Relaxed structures from a DFT study of SiH2(CH3)2 adsorbed on Cu(111)

They can include metastable forms and reference structures, such as a clean host or a free molecule. Learned potentials proposed many of the starting structures, and made any amorphous part.

A slab (C2Cu64H8Si), relaxed in rev-vdW-DF2 with the first 32 atoms held:
75
Lattice="10.2041 0 0 -5.102 8.837 0 0 0 25" pbc="T T F"
Cu 1.276 0.736 6
Cu 3.826 0.736 6
Cu 6.378 0.736 6
Cu 8.929 0.736 6
Cu 0 2.946 6
Cu 2.551 2.946 6
Cu 5.102 2.946 6
Cu 7.653 2.946 6
Cu -1.276 5.155 6
Cu 1.275 5.155 6
Cu 3.826 5.155 6
Cu 6.378 5.155 6
Cu -2.551 7.364 6
Cu 0 7.364 6
Cu 2.551 7.364 6
Cu 5.102 7.364 6
Cu 0 0 8.083
Cu 2.551 0 8.083
Cu 5.102 0 8.083
Cu 7.653 0 8.083
Cu -1.276 2.209 8.083
Cu 1.275 2.209 8.083
Cu 3.826 2.209 8.083
Cu 6.378 2.209 8.083
Cu -2.551 4.418 8.083
Cu 0 4.418 8.083
Cu 2.551 4.418 8.083
Cu 5.102 4.418 8.083
Cu -3.827 6.628 8.083
Cu -1.276 6.628 8.083
Cu 1.276 6.628 8.083
Cu 3.826 6.628 8.083
Cu -0.034 1.488 10.138
Cu 5.065 1.492 10.148
Cu 7.617 1.494 10.149
Cu -1.313 3.706 10.136
Cu 6.341 3.706 10.14
Cu -2.586 5.916 10.138
Cu 5.071 5.915 10.132
Cu -3.86 8.12 10.138
Cu -1.312 8.119 10.139
Cu 1.239 8.118 10.148
Cu 3.793 8.119 10.142
Cu 2.513 1.508 10.166
Cu 1.25 3.71 10.189
Cu 3.778 3.695 10.161
Cu -0.023 5.903 10.168
Cu 2.501 5.906 10.163
Cu 1.215 0.743 12.19
Cu 3.786 0.752 12.202
Cu 6.333 0.765 12.214
Cu 8.877 0.759 12.21
Cu -0.09 2.95 12.167
Cu 5.082 2.969 12.193
Cu 7.6 2.971 12.21
Cu -1.35 5.179 12.191
Cu 3.817 5.203 12.167
Cu 6.334 5.184 12.205
Cu -2.6 7.391 12.204
Cu -0.05 7.405 12.204
Cu 2.513 7.416 12.194
Cu 5.058 7.394 12.206
Cu 2.509 2.967 12.295
Cu 1.225 5.193 12.298
H 2.629 2.745 13.915
H 1.093 5.393 13.921
Si 1.866 4.071 14.471
H -0.263 2.831 14.912
H 3.999 5.307 14.909
C 0.525 3.289 15.529
C 3.21 4.85 15.527
H 0.959 2.504 16.167
H 0.058 4.051 16.172
H 3.677 4.086 16.168
H 2.779 5.635 16.167

A slab (C2Cu64H8Si), relaxed in rev-vdW-DF2 with the first 32 atoms held:
75
Lattice="10.2041 0 0 -5.102 8.837 0 0 0 25" pbc="T T F"
Cu 1.276 0.736 6
Cu 3.826 0.736 6
Cu 6.378 0.736 6
Cu 8.929 0.736 6
Cu 0 2.946 6
Cu 2.551 2.946 6
Cu 5.102 2.946 6
Cu 7.653 2.946 6
Cu -1.276 5.155 6
Cu 1.275 5.155 6
Cu 3.826 5.155 6
Cu 6.378 5.155 6
Cu -2.551 7.364 6
Cu 0 7.364 6
Cu 2.551 7.364 6
Cu 5.102 7.364 6
Cu 0 0 8.083
Cu 2.551 0 8.083
Cu 5.102 0 8.083
Cu 7.653 0 8.083
Cu -1.276 2.209 8.083
Cu 1.275 2.209 8.083
Cu 3.826 2.209 8.083
Cu 6.378 2.209 8.083
Cu -2.551 4.418 8.083
Cu 0 4.418 8.083
Cu 2.551 4.418 8.083
Cu 5.102 4.418 8.083
Cu -3.827 6.628 8.083
Cu -1.276 6.628 8.083
Cu 1.276 6.628 8.083
Cu 3.826 6.628 8.083
Cu 2.516 1.496 10.148
Cu 5.069 1.496 10.148
Cu 3.792 3.705 10.139
Cu -2.59 5.911 10.136
Cu -0.03 5.914 10.137
Cu 2.518 5.911 10.138
Cu 5.063 5.91 10.138
Cu -3.865 8.12 10.14
Cu -1.312 8.121 10.149
Cu 1.243 8.121 10.142
Cu 3.79 8.115 10.132
Cu -0.035 1.508 10.162
Cu 7.616 1.509 10.162
Cu -1.312 3.691 10.189
Cu 1.226 3.698 10.165
Cu 6.356 3.696 10.168
Cu 1.245 0.742 12.193
Cu 6.313 0.744 12.193
Cu 8.882 0.721 12.167
Cu 3.78 0.76 12.214
Cu 2.517 2.973 12.202
Cu 5.041 2.969 12.204
Cu -1.324 5.231 12.167
Cu 1.24 5.205 12.189
Cu 3.78 5.184 12.204
Cu 6.32 5.207 12.192
Cu -2.6 7.397 12.21
Cu -0.045 7.397 12.21
Cu 2.503 7.388 12.205
Cu 5.055 7.388 12.205
Cu -0.039 2.972 12.295
Cu 7.596 2.97 12.299
H 0.214 2.981 13.913
H 7.354 2.982 13.919
Si -1.317 2.975 14.466
H 8.885 0.509 14.905
H -1.312 5.438 14.913
C 8.888 1.421 15.522
C -1.315 4.525 15.528
H -0.419 1.4 16.16
H 7.995 1.401 16.165
H -2.211 4.546 16.168
H -0.42 4.541 16.17

A slab (C2Cu64H8Si), relaxed in rev-vdW-DF2 with the first 32 atoms held:
75
Lattice="10.2041 0 0 -5.102 8.837 0 0 0 25" pbc="T T F"
Cu 1.276 0.736 6
Cu 3.826 0.736 6
Cu 6.378 0.736 6
Cu 8.929 0.736 6
Cu 0 2.946 6
Cu 2.551 2.946 6
Cu 5.102 2.946 6
Cu 7.653 2.946 6
Cu -1.276 5.155 6
Cu 1.275 5.155 6
Cu 3.826 5.155 6
Cu 6.378 5.155 6
Cu -2.551 7.364 6
Cu 0 7.364 6
Cu 2.551 7.364 6
Cu 5.102 7.364 6
Cu 0 0 8.083
Cu 2.551 0 8.083
Cu 5.102 0 8.083
Cu 7.653 0 8.083
Cu -1.276 2.209 8.083
Cu 1.275 2.209 8.083
Cu 3.826 2.209 8.083
Cu 6.378 2.209 8.083
Cu -2.551 4.418 8.083
Cu 0 4.418 8.083
Cu 2.551 4.418 8.083
Cu 5.102 4.418 8.083
Cu -3.827 6.628 8.083
Cu -1.276 6.628 8.083
Cu 1.276 6.628 8.083
Cu 3.826 6.628 8.083
Cu -0.033 1.492 10.144
Cu 2.517 1.493 10.148
Cu 5.068 1.493 10.149
Cu 1.244 3.704 10.142
Cu 3.792 3.704 10.144
Cu -2.585 5.912 10.145
Cu -0.031 5.913 10.143
Cu 2.516 5.911 10.148
Cu 5.065 5.911 10.143
Cu -3.862 8.12 10.148
Cu 1.242 8.118 10.145
Cu 3.792 8.117 10.143
Cu 7.617 1.502 10.164
Cu -1.321 3.696 10.165
Cu 6.351 3.696 10.165
Cu -1.31 8.12 10.15
Cu 6.327 0.747 12.197
Cu 8.898 0.745 12.192
Cu 1.237 0.759 12.209
Cu 3.781 0.759 12.213
Cu -0.026 2.97 12.191
Cu 2.509 2.971 12.211
Cu 5.042 2.969 12.197
Cu -1.31 5.192 12.19
Cu 1.236 5.179 12.21
Cu 3.783 5.181 12.209
Cu 6.329 5.197 12.192
Cu -2.593 7.392 12.21
Cu -0.041 7.387 12.213
Cu 2.51 7.386 12.21
Cu 5.06 7.388 12.212
Cu 7.612 2.97 12.283
H 7.381 2.831 14.048
H 0.115 2.764 15.061
H -1.487 5.449 15.057
H -0.699 1.237 15.477
Si 7.895 3.14 15.472
H 6.986 5.46 15.469
C -0.649 2.311 15.713
C -2.251 4.995 15.708
H 6.851 2.518 16.345
H -0.316 2.419 16.757
H -2 5.239 16.752

A slab (C2Cu64H8Si), relaxed in rev-vdW-DF2 with the first 32 atoms held:
75
Lattice="10.2041 0 0 -5.102 8.837 0 0 0 25" pbc="T T F"
Cu 1.276 0.736 6
Cu 3.826 0.736 6
Cu 6.378 0.736 6
Cu 8.929 0.736 6
Cu 0 2.946 6
Cu 2.551 2.946 6
Cu 5.102 2.946 6
Cu 7.653 2.946 6
Cu -1.276 5.155 6
Cu 1.275 5.155 6
Cu 3.826 5.155 6
Cu 6.378 5.155 6
Cu -2.551 7.364 6
Cu 0 7.364 6
Cu 2.551 7.364 6
Cu 5.102 7.364 6
Cu 0 0 8.083
Cu 2.551 0 8.083
Cu 5.102 0 8.083
Cu 7.653 0 8.083
Cu -1.276 2.209 8.083
Cu 1.275 2.209 8.083
Cu 3.826 2.209 8.083
Cu 6.378 2.209 8.083
Cu -2.551 4.418 8.083
Cu 0 4.418 8.083
Cu 2.551 4.418 8.083
Cu 5.102 4.418 8.083
Cu -3.827 6.628 8.083
Cu -1.276 6.628 8.083
Cu 1.276 6.628 8.083
Cu 3.826 6.628 8.083
Cu 2.518 1.489 10.143
Cu 5.068 1.49 10.142
Cu 7.619 1.492 10.149
Cu -1.309 3.702 10.149
Cu 1.241 3.702 10.147
Cu 6.346 3.7 10.142
Cu -2.582 5.913 10.142
Cu -0.034 5.913 10.144
Cu -3.857 8.121 10.143
Cu -1.309 8.12 10.146
Cu 1.24 8.12 10.144
Cu 3.792 8.12 10.147
Cu -0.034 1.493 10.151
Cu 3.791 3.713 10.166
Cu 2.525 5.907 10.166
Cu 5.058 5.907 10.165
Cu 1.236 0.76 12.214
Cu 3.786 0.758 12.207
Cu 6.336 0.761 12.212
Cu 8.887 0.764 12.214
Cu -0.044 2.968 12.214
Cu 2.5 2.956 12.191
Cu 5.073 2.957 12.19
Cu 7.615 2.968 12.211
Cu -1.317 5.179 12.211
Cu 1.217 5.175 12.197
Cu 6.354 5.175 12.19
Cu -2.59 7.389 12.207
Cu -0.043 7.389 12.207
Cu 2.504 7.406 12.197
Cu 5.069 7.404 12.192
Cu 3.787 5.179 12.284
H 3.583 5.336 14.052
H 4.771 2.652 15.073
H 6.519 5.242 15.067
H 3.041 2.739 15.483
Si 4.078 5.005 15.477
H 5.792 6.815 15.474
C 4.033 3.151 15.721
C 5.781 5.741 15.716
H 3.07 5.688 16.346
H 4.269 2.897 16.767
H 6.107 5.62 16.761

A slab (C2Cu64H8Si), relaxed in rev-vdW-DF2 with the first 32 atoms held:
75
Lattice="10.2041 0 0 -5.102 8.837 0 0 0 25" pbc="T T F"
Cu 1.276 0.736 6
Cu 3.826 0.736 6
Cu 6.378 0.736 6
Cu 8.929 0.736 6
Cu 0 2.946 6
Cu 2.551 2.946 6
Cu 5.102 2.946 6
Cu 7.653 2.946 6
Cu -1.276 5.155 6
Cu 1.275 5.155 6
Cu 3.826 5.155 6
Cu 6.378 5.155 6
Cu -2.551 7.364 6
Cu 0 7.364 6
Cu 2.551 7.364 6
Cu 5.102 7.364 6
Cu 0 0 8.083
Cu 2.551 0 8.083
Cu 5.102 0 8.083
Cu 7.653 0 8.083
Cu -1.276 2.209 8.083
Cu 1.275 2.209 8.083
Cu 3.826 2.209 8.083
Cu 6.378 2.209 8.083
Cu -2.551 4.418 8.083
Cu 0 4.418 8.083
Cu 2.551 4.418 8.083
Cu 5.102 4.418 8.083
Cu -3.827 6.628 8.083
Cu -1.276 6.628 8.083
Cu 1.276 6.628 8.083
Cu 3.826 6.628 8.083
Cu -0.029 1.498 10.132
Cu 2.516 1.497 10.14
Cu -1.309 3.701 10.144
Cu 1.242 3.701 10.14
Cu 3.79 3.701 10.139
Cu 6.341 3.701 10.147
Cu -0.035 5.905 10.137
Cu 5.066 5.911 10.147
Cu -3.862 8.124 10.142
Cu -1.315 8.124 10.136
Cu 5.077 1.486 10.166
Cu 7.605 1.487 10.162
Cu -2.587 5.912 10.15
Cu 2.514 5.924 10.165
Cu 1.247 8.125 10.179
Cu 3.78 8.115 10.16
Cu 1.235 0.765 12.208
Cu 3.761 0.759 12.194
Cu 8.919 0.783 12.167
Cu -0.041 2.974 12.209
Cu 2.506 2.971 12.207
Cu 5.052 2.984 12.204
Cu 7.614 2.989 12.198
Cu -1.326 5.175 12.213
Cu 1.22 5.166 12.193
Cu 3.789 5.169 12.203
Cu 6.334 5.181 12.215
Cu -2.603 7.389 12.213
Cu -0.086 7.366 12.165
Cu 5.078 7.388 12.197
Cu 6.33 0.772 12.274
Cu 2.513 7.382 12.273
H 6.267 0.808 13.997
H 2.555 7.323 13.994
Si 1.863 8.485 14.764
H 9.078 0.905 15.116
H -0.247 7.224 15.116
C 8.32 0.454 15.774
C 0.511 7.675 15.774
H 7.902 1.247 16.413
H 0.93 6.882 16.412
H 0.013 8.418 16.416
H 3.715 8.546 16.413
